Relaxed structures: amorphous Si53Mg30Al17 oxide

A learned potential made each cell by melting and quenching, and DFT then relaxed it at 0 K.

A cell of the glass, with its volume free (Al6Mg11O60Si20), relaxed in r2SCAN+rVV10:
97
Lattice="10.7158 0 0 0 10.7158 0 0 0 10.7158" pbc="T T T"
Si 0.136 8.711 0.024
Mg 10.078 1.449 0.059
Si 3.131 8.49 0.06
O 3.098 10.128 0.427
Si 4.385 0.452 0.529
O 6.33 4.665 0.502
O 6.228 7.267 0.743
Al 2.359 2.664 0.762
O 9.023 5.224 0.874
O 3.869 1.788 1.287
O 5.666 10.562 1.263
Mg 5.024 3.43 1.421
O 3.415 7.736 1.419
Si 6.064 5.891 1.568
O 10.704 8.32 1.603
Mg 7.484 0.728 1.65
O 9.762 2.532 1.831
Mg 6.362 8.883 1.814
O 8.232 9.617 1.864
O 1.698 3.114 2.287
O 4.61 5.519 2.281
O 6.545 2.464 2.366
Mg 8.762 4.359 2.469
Si 9.447 8.818 2.513
Si 0.25 2.818 2.903
O 7.086 5.676 2.892
Al 3.445 6.784 2.857
O 8.828 7.457 3.102
O 1.853 6.205 3.432
O 6.148 8.031 3.506
O 10.57 4.363 3.597
O 8.119 0.94 3.702
Si 7.383 7.08 3.737
O 10.258 9.608 3.72
Si 7.068 2.166 3.863
O 0.175 1.718 4.067
O 3.361 8.068 4.154
Mg 1.151 8.337 4.206
O 7.916 3.523 4.341
Al 9.718 0.484 4.389
Si 0.828 5.421 4.402
O 4.286 10.571 4.656
O 5.948 1.897 4.977
O 10.667 6.78 4.988
O 7.811 6.9 5.289
Si 3.692 9.194 5.266
O 3.402 2.31 5.405
Si 4.565 1.217 5.519
O 1.507 4.762 5.733
O 2.046 9.551 5.661
Si 8.106 3.969 5.907
Si 9.272 6.627 5.926
O 9.525 0.156 6.052
O 9.302 5.018 6.063
Al 2.897 3.742 6.217
O 4.172 4.978 6.23
O 6.739 4.466 6.564
O 8.595 2.689 6.706
O 4.367 8.827 6.705
O 4.819 0.769 7.068
Si 5.421 5.083 7.242
O 9.398 7.424 7.296
O 1.865 7.638 7.344
Si 1.78 9.234 7.279
Si 9.769 10.658 7.582
Mg 1.304 5.772 7.765
O 0.417 9.87 7.842
O 2.592 3.379 7.94
O 5.557 6.523 7.89
Mg 3.752 7.257 7.888
O 2.763 10.127 8.232
O 7.161 1.343 8.311
Si 8.5 2.34 8.267
O 8.595 9.864 8.325
Al 4.577 10.046 8.257
Mg 5.338 2.062 8.408
O 9.82 1.378 8.475
O 5.026 3.997 8.506
O 10.454 5.564 8.753
O 2.96 5.751 8.842
Si 9.42 6.751 8.839
O 6.242 9.613 9.007
Si 3.404 4.243 9.058
O 7.891 6.284 9.227
Si 7.481 10.647 9.191
O 8.283 3.446 9.356
Mg 6.253 7.535 9.442
O 4.188 8.334 9.539
Mg 1.697 0.205 9.707
O 4.604 0.788 9.654
O 9.755 7.952 9.865
O 1.62 8.242 10.237
Al 7.985 4.866 10.34
O 1.266 1.907 10.434
O 8.059 0.629 10.525
O 3.428 3.802 10.609
O 0.057 10.3 10.609

A cell of the glass, with its volume free (Al6Mg12O61Si20), relaxed in r2SCAN+rVV10:
99
Lattice="10.8643 0 0 0 10.8643 0 0 0 10.8643" pbc="T T T"
O 2.069 1.63 0.187
O 8.494 1.566 0.251
Si 4.232 4.489 0.781
Si 7.752 0.273 0.858
Si 9.499 2.66 0.941
O 8.671 4.027 1.008
Si 9.999 9.318 0.978
O 0.75 5.6 1.054
O 0.461 10.336 1.138
O 5.662 3.814 1.295
O 4.002 5.995 1.286
O 3.068 3.633 1.519
Si 4.889 7.351 1.516
Si 2.79 2.052 1.568
O 8.742 10.124 1.641
O 4.206 1.281 1.726
O 10.11 7.898 1.661
Mg 7.242 5.205 1.751
O 6.61 0.715 1.924
Al 5.69 2.204 2.072
O 10.132 1.949 2.232
O 4.071 8.602 2.178
Al 0.044 6.537 2.373
Al 0.382 0.642 2.456
O 6.145 6.882 2.451
Mg 4.992 10.349 2.537
O 1.861 1.621 2.814
O 1.386 7.096 3.321
O 9.749 5.684 3.354
Mg 2.425 8.781 3.497
O 0.683 10.321 3.728
O 5.787 2.462 3.762
O 7.49 4.482 3.799
Mg 6.349 7.641 4.247
O 3.609 10.623 4.199
O 5.884 9.554 4.288
Si 8.693 5.466 4.514
Mg 2.407 1.239 4.691
Si 6.494 3.521 4.701
Al 1.831 6.313 4.808
O 2.685 4.789 4.882
O 7.862 6.739 5.015
O 3.054 7.574 5.136
O 9.332 0.154 5.194
Si 4.831 10.287 5.239
Si 10.811 10.482 5.205
O 5.343 4.442 5.404
Si 3.784 4.168 5.844
O 9.211 4.641 5.821
O 0.116 8.988 5.805
O 0.991 0.709 5.907
O 3.58 2.504 5.87
O 7.406 2.832 5.886
O 0.537 6.394 5.951
O 5.436 0.686 6.059
O 5.511 7.326 6.064
Si 4.022 7.756 6.418
Mg 8.166 0.854 6.515
O 4.071 9.442 6.484
Si 10.697 7.643 6.655
Si 8.552 3.599 6.883
Si 4.56 1.706 7.043
Mg 7.283 6.954 6.956
O 9.188 7.477 7.204
O 9.477 2.35 7.25
Mg 0.412 1.714 7.415
O 3.692 4.661 7.381
O 3.288 7.368 7.81
O 3.485 0.86 7.872
O 5.496 2.634 7.869
O 7.791 10.499 7.914
O 0.62 7.954 8.078
O 7.898 4.35 8.166
Al 3.843 10.085 8.222
Mg 5.733 4.416 8.444
O 6.03 6.333 8.508
O 5.379 9.638 8.738
O 1.638 3.153 8.807
Al 2.791 4.481 8.853
Si 2.054 7.759 8.869
O 2.512 9.377 9.049
Si 6.933 9.822 9.04
O 0.528 0.866 9.145
Mg 9.479 7.892 9.078
O 1.862 5.907 9.302
O 7.482 8.23 9.293
O 10.113 6.181 9.818
Si 1 2.168 9.947
Si 6.474 7.035 9.885
O 4.143 4.353 10.018
Mg 8.731 4.829 10.004
Mg 0.9 10.03 10.02
O 9.914 9.316 10.236
Si 0.705 6.297 10.5
O 1.383 7.825 10.455
O 6.965 10.434 10.535
O 10.649 2.979 10.655
O 7.289 5.954 10.757
O 5.377 7.743 10.862

A cell of the glass, with its volume free (Al8Mg11O63Si20), relaxed in r2SCAN+rVV10:
102
Lattice="10.5817 0 0 0 10.5817 0 0 0 10.5817" pbc="T T T"
O 1.628 8.344 0.14
O 4.228 8.343 0.094
O 2.878 6.052 0.245
Si 4.826 9.852 0.207
O 4.707 3.044 0.251
O 1.011 0.27 0.518
O 7.324 2.285 0.635
O 8.663 5.607 0.722
Si 9.768 4.439 1.101
O 8.13 8.762 1.136
O 0.671 4.993 1.204
Si 1.286 9.438 1.277
O 8.994 0.643 1.583
Si 2.136 5.539 1.61
Mg 2.301 1.281 1.726
Al 8.019 7.04 1.657
O 5.306 9.965 1.779
Al 4.413 3.397 1.973
O 10.511 9.069 2.029
Si 9.039 9.732 2.121
O 3.036 4.392 2.228
O 9.26 3.64 2.347
O 4.219 1.689 2.386
O 5.898 4.135 2.427
O 2.39 9.86 2.375
Mg 8.035 2.09 2.593
O 1.698 6.782 2.586
O 9.396 6.925 2.896
Si 5.11 0.452 2.957
O 6.903 6.589 2.982
O 1.46 2.238 3.223
Si 0.324 6.758 3.534
O 6.583 0.868 3.574
Si 6.218 5.211 3.561
O 8.509 9.474 3.653
Mg 10.439 3.447 3.871
Mg 2.554 9.159 4.178
O 9.162 1.9 4.283
O 4.36 10.5 4.325
O 0.275 5.384 4.356
O 4.899 5.651 4.387
Mg 8.1 7.47 4.442
O 7.298 4.42 4.507
O 0.617 8.061 4.49
Si 2.115 2.484 4.675
O 3.704 2.8 4.747
Al 7.439 10.348 4.751
O 3.435 7.822 5.205
O 6.849 8.751 5.405
O 2.31 0.987 5.543
Al 4.139 1.258 5.467
O 1.046 3.278 5.527
Si 4.077 6.39 5.567
Si 9.119 1.769 5.874
Si 7.763 4.556 6.064
O 8.224 6.145 6.102
O 7.847 0.741 6.203
Al 0.432 8.195 6.206
Mg 0.953 5.054 6.293
O 2.958 5.517 6.321
O 10.459 0.982 6.423
O 8.847 3.344 6.413
O 1.724 9.414 6.428
O 5.255 1.661 6.722
O 5.232 6.913 6.671
Si 6.12 8.28 6.81
O 9.476 8.894 6.806
Si 1.349 0.414 6.858
O 6.427 4.181 6.93
O 0.124 6.714 7.033
Mg 3.41 8.523 7.146
O 5.138 9.505 7.248
Si 5.472 3.059 7.554
Al 8.981 6.997 7.629
Mg 6.494 0.323 8.032
O 7.238 8.049 7.964
O 2.305 1.027 8.053
O 4.119 3.616 8.19
Mg 2.946 5.228 8.269
Si 9.586 9.502 8.345
O 1.135 4.344 8.37
O 0.515 10.044 8.473
O 8.528 5.616 8.615
O 2.953 7.277 8.587
O 6.247 2.258 8.84
O 10.405 1.837 8.945
O 8.414 10.466 8.962
O 9.296 8.148 9.219
Mg 3.566 2.141 9.428
Si 0.549 3.252 9.371
Al 1.203 0.807 9.468
Al 7.548 8.688 9.818
Si 7.666 5.691 9.921
O 6.171 9.864 9.866
O 6.565 4.556 9.978
O 1.804 2.537 10.226
Si 2.928 7.553 10.169
Mg 8.895 1.428 10.322
Si 6.243 3.026 10.338
O 9.803 3.597 10.314
O 3.765 0.404 10.361
O 7.02 7.068 10.492

A cell of the glass, with its volume free (Al6Mg12O63Si21), relaxed in r2SCAN+rVV10:
102
Lattice="10.7444 0 0 0 10.7444 0 0 0 10.7444" pbc="T T T"
Mg 0.379 6.315 0.032
Si 0.367 9.764 0.02
O 8.681 7.432 0.309
O 5.611 8.838 0.321
Si 4.418 2.82 0.505
O 3.396 7.433 0.534
O 4.568 4.398 0.61
O 1.717 10.48 0.562
O 0.555 8.241 0.651
O 9.779 10.38 0.711
Si 7.418 2.74 1.146
O 1.437 5.045 1.188
Mg 3.197 5.592 1.19
O 5.784 2.208 1.284
O 9.798 5.322 1.283
Mg 1.325 1.589 1.41
Al 8.204 6.026 1.431
Mg 2.381 8.855 1.417
O 3.361 2.1 1.502
O 6.511 6.734 1.587
O 7.399 4.274 1.727
Si 6.202 8.343 1.754
Mg 9.502 8.603 1.832
O 8.119 1.484 1.997
Mg 5.672 5.029 2.133
O 7.421 9.455 2.093
O 10.722 2.967 2.208
Si 0.199 4.558 2.154
Al 4.6 1.469 2.782
Si 7.589 0.178 2.872
O 8.626 7.05 2.9
O 5.103 8.434 2.909
O 4.027 5.585 2.97
O 2.468 8.103 3.233
O 3.513 0.19 3.33
O 0.929 0.894 3.316
O 6.154 0.665 3.475
Al 4.028 7.233 3.538
Mg 9.804 1.883 3.644
O 0.311 5.131 3.683
O 10.597 8.684 3.653
O 8.775 0.033 3.934
O 4.817 2.702 4.01
Si 2.193 0.457 4.165
O 7.853 2.8 4.346
Si 1.288 8.467 4.309
O 7.302 5.437 4.443
Si 8.205 6.79 4.42
Al 6.286 1.967 4.876
Mg 4.349 4.434 5.009
O 7.317 8.057 5.023
Mg 9.139 9.202 5.011
O 4.559 6.749 5.126
O 1.706 9.879 5.083
Al 0.249 5.954 5.184
Si 7.519 4.067 5.315
O 9.481 6.802 5.392
O 1.439 7.26 5.405
O 2.386 1.481 5.462
O 10.359 2.271 5.602
O 6.094 3.622 5.898
Al 5.889 7.533 5.969
O 6.839 0.801 6.132
Mg 0.408 0.593 6.262
O 2.982 4.883 6.326
O 8.702 4.255 6.395
Si 10.079 3.469 6.634
O 0.457 4.747 6.57
Mg 3.163 7.026 6.574
O 9.934 9.853 6.66
O 4.666 8.474 6.838
Si 2.992 1.429 6.968
O 6.45 6.359 7.079
O 3.621 0.005 7.239
O 4.078 2.563 7.227
Si 1.922 5.012 7.537
Si 6.984 0.662 7.723
O 1.576 1.456 7.824
Si 4.559 9.651 7.925
O 10.187 2.864 8.132
O 2.137 6.458 8.136
Si 9.437 9.674 8.191
O 6.5 2.057 8.347
O 6.03 10.204 8.265
O 8.464 0.285 8.436
Si 5.144 2.895 8.429
O 8.573 8.354 8.52
O 5.45 4.438 8.59
Si 6.168 5.879 8.57
O 1.807 3.866 8.707
Si 0.863 2.559 8.878
O 10.181 6.314 9.143
O 0.011 9.853 9.145
O 3.81 9.109 9.247
O 5.11 6.849 9.32
O 7.558 5.925 9.377
Si 8.8 6.998 9.464
O 4.316 2.321 9.726
Si 4.485 8 10.229
Mg 9.318 1.263 10.349
O 0.504 1.971 10.297
O 8.032 2.628 10.462

A cell of the glass, with its volume free (Al6Mg11O60Si20), relaxed in r2SCAN+rVV10:
97
Lattice="10.9133 0 0 0 10.9133 0 0 0 10.9133" pbc="T T T"
Al 10.506 2.869 0.16
Al 4.894 4.157 0.331
O 1.672 7.621 0.468
O 3.152 4.068 0.713
O 5.418 8.571 0.676
Si 7.946 1.241 0.996
O 8.269 10.546 0.956
Si 2.088 2.847 1.14
O 9.189 2.259 1.156
Mg 8.251 4.621 1.335
Al 5.589 6.98 1.27
O 6.22 3.832 1.417
O 0.679 3.601 1.603
O 7.279 6.471 1.576
O 2.81 1.769 2.012
O 9.603 8.12 1.962
Mg 0.661 7.739 2.117
Si 8.739 9.559 2.14
O 6.975 1.517 2.287
O 4.34 6.438 2.366
O 9.485 5.702 2.51
Si 8.414 7.04 2.635
O 1.624 6.13 2.729
Si 6.523 3.003 2.808
O 7.588 8.713 2.926
O 9.743 10.494 2.998
Mg 0.226 4.78 3.057
O 7.765 3.862 3.403
Si 3.124 6.225 3.386
Mg 3.496 1.525 3.708
O 0.935 8.98 3.718
O 5.228 2.904 3.753
O 3.347 4.855 4.213
O 8.019 6.652 4.217
Si 10.594 10.011 4.279
O 3.032 7.488 4.419
Al 8.613 4.981 4.502
O 10.324 4.571 4.832
Si 2.187 8.779 4.817
O 3.128 10.095 4.792
Mg 7.263 8.409 4.915
O 2.325 2.527 4.962
O 9.572 8.968 5.047
O 0.303 0.243 5.099
O 4.71 0.944 5.194
O 5.671 9.298 5.241
Al 5.346 2.521 5.486
Si 2.854 3.972 5.481
Si 4.565 10.31 5.65
O 6.968 2.378 5.914
Mg 1.404 1.253 6.193
O 8.029 4.743 6.241
O 1.818 4.847 6.336
Al 0.125 5.167 6.328
O 1.519 8.648 6.266
O 4.206 3.568 6.384
O 10.451 6.764 6.389
Si 9.576 8.081 6.433
O 8.014 7.866 6.727
O 9.399 2.486 6.842
Si 7.94 3.211 6.826
O 4.202 10.35 7.233
O 1.028 2.537 7.603
Mg 7.422 6.186 7.561
O 10.204 9.039 7.617
Si 0.951 9.305 7.638
O 1.268 10.847 7.76
Si 10.439 2.822 8.032
O 10.375 4.536 8.055
O 5.689 5.698 8.101
O 5.904 1.224 8.249
O 7.486 3.291 8.402
Mg 3.809 3.581 8.356
Si 4.495 0.407 8.5
O 3.406 1.597 8.632
O 1.554 8.451 8.863
O 8.773 6.462 9.01
Mg 1.556 1.286 9.086
O 3.307 5.355 9.191
Si 4.685 6.249 9.186
O 4.493 7.842 9.249
Mg 8.716 8.521 9.231
Si 6.504 2.323 9.275
O 10.125 2.168 9.442
Si 9.947 5.473 9.419
O 6.914 8.974 9.409
O 5.255 3.245 9.791
O 0.448 6.223 9.771
O 4.637 10.395 9.814
Si 5.449 8.97 10.02
Si 0.701 7.881 10.114
O 10.271 8.66 10.362
O 7.206 1.605 10.517
O 1.336 2.241 10.726
O 9.631 4.477 10.665
O 5.194 5.859 10.794
Mg 2.269 5.759 10.854

A cell of the glass, with its volume free (Al6Mg11O60Si20), relaxed in r2SCAN+rVV10:
97
Lattice="10.6466 0 0 0 10.6466 0 0 0 10.6466" pbc="T T T"
Si 5.647 3.602 0.084
O 3.431 6.287 0.398
O 4.428 10.464 0.41
O 1.801 1.384 0.48
O 8.738 5.259 0.61
O 5.794 5.124 0.801
O 9.083 7.861 0.798
Mg 9.092 3.082 0.93
Mg 1.557 6.722 0.881
Mg 0.284 0.122 1.015
O 4.643 2.742 0.954
O 9.266 1.068 1.266
Si 4.805 6.367 1.256
O 5.366 7.837 1.481
Al 3.168 0.726 1.601
Mg 3.069 3.75 1.573
Si 9.045 6.468 1.623
Al 5.464 9.554 1.62
O 7.122 10.044 1.702
Si 7.977 0.684 2.09
O 10.589 6.194 2.11
O 1.922 10.184 2.148
O 7.04 2.047 2.214
O 10.238 3.562 2.407
O 2.842 2.173 2.691
O 1.968 4.98 2.667
O 4.368 5.719 2.713
O 2.068 7.681 2.72
O 4.472 10.506 2.766
Si 0.355 4.797 2.96
O 8.15 6.444 2.953
O 10.4 9.277 3.006
Si 1.338 9.099 3.224
Al 2.888 6.324 3.479
O 8.268 0.793 3.796
Mg 5.645 4.684 3.815
Si 7.044 2.017 3.89
Si 2.789 2.314 4.287
Si 4.642 0.1 4.395
O 7.051 3.516 4.37
Si 7.683 6.842 4.47
Mg 9.212 9.776 4.484
O 5.837 1.196 4.557
O 0.296 5.001 4.592
O 3.734 3.662 4.654
O 6.161 6.329 4.682
O 7.853 8.42 4.726
O 3.321 0.923 4.835
O 1.658 9.2 4.827
O 1.284 2.579 4.857
O 3.19 6.201 5.154
O 4.858 9.411 5.168
Si 0.746 3.864 5.693
O 8.355 5.972 5.698
Si 3.413 4.801 5.871
Mg 6.472 9.037 6.01
O 10.132 9.907 6.222
Si 1.088 9.641 6.297
O 2.043 4.319 6.575
Mg 6.429 5.832 6.574
O 10.13 3.732 6.685
O 1.791 0.357 6.778
O 4.771 4.713 6.779
Al 9.369 5.372 6.946
O 7.252 10.435 7.094
O 3.835 2.108 7.218
O 6.656 2.561 7.243
O 6.525 7.604 7.316
O 10.599 6.444 7.372
O 1.358 8.596 7.504
Al 5.098 3.159 7.671
Si 2.754 1.095 7.817
Si 7.098 1.165 7.93
Mg 9.21 10.188 7.956
Si 1.125 7.145 8.186
O 8.381 4.826 8.299
Mg 9.395 3.024 8.416
O 2.469 6.377 8.395
O 8.607 1.313 8.497
O 1.719 2.03 8.649
O 3.566 10.575 8.641
Si 6.873 7.951 8.835
O 8.502 8.453 8.926
O 5.942 0.996 9.127
O 4.923 3.939 9.263
Mg 3.294 5.108 9.443
O 5.818 9.068 9.396
Si 4.925 10.43 9.493
O 6.788 6.615 9.691
O 0.407 7.368 9.78
Al 7.667 5.133 9.88
O 10.314 9.867 9.99
Si 1.329 2.593 10.12
O 10.399 2.941 10.073
Si 9.738 8.394 10.064
O 7.227 3.416 10.354
O 2.141 3.948 10.508
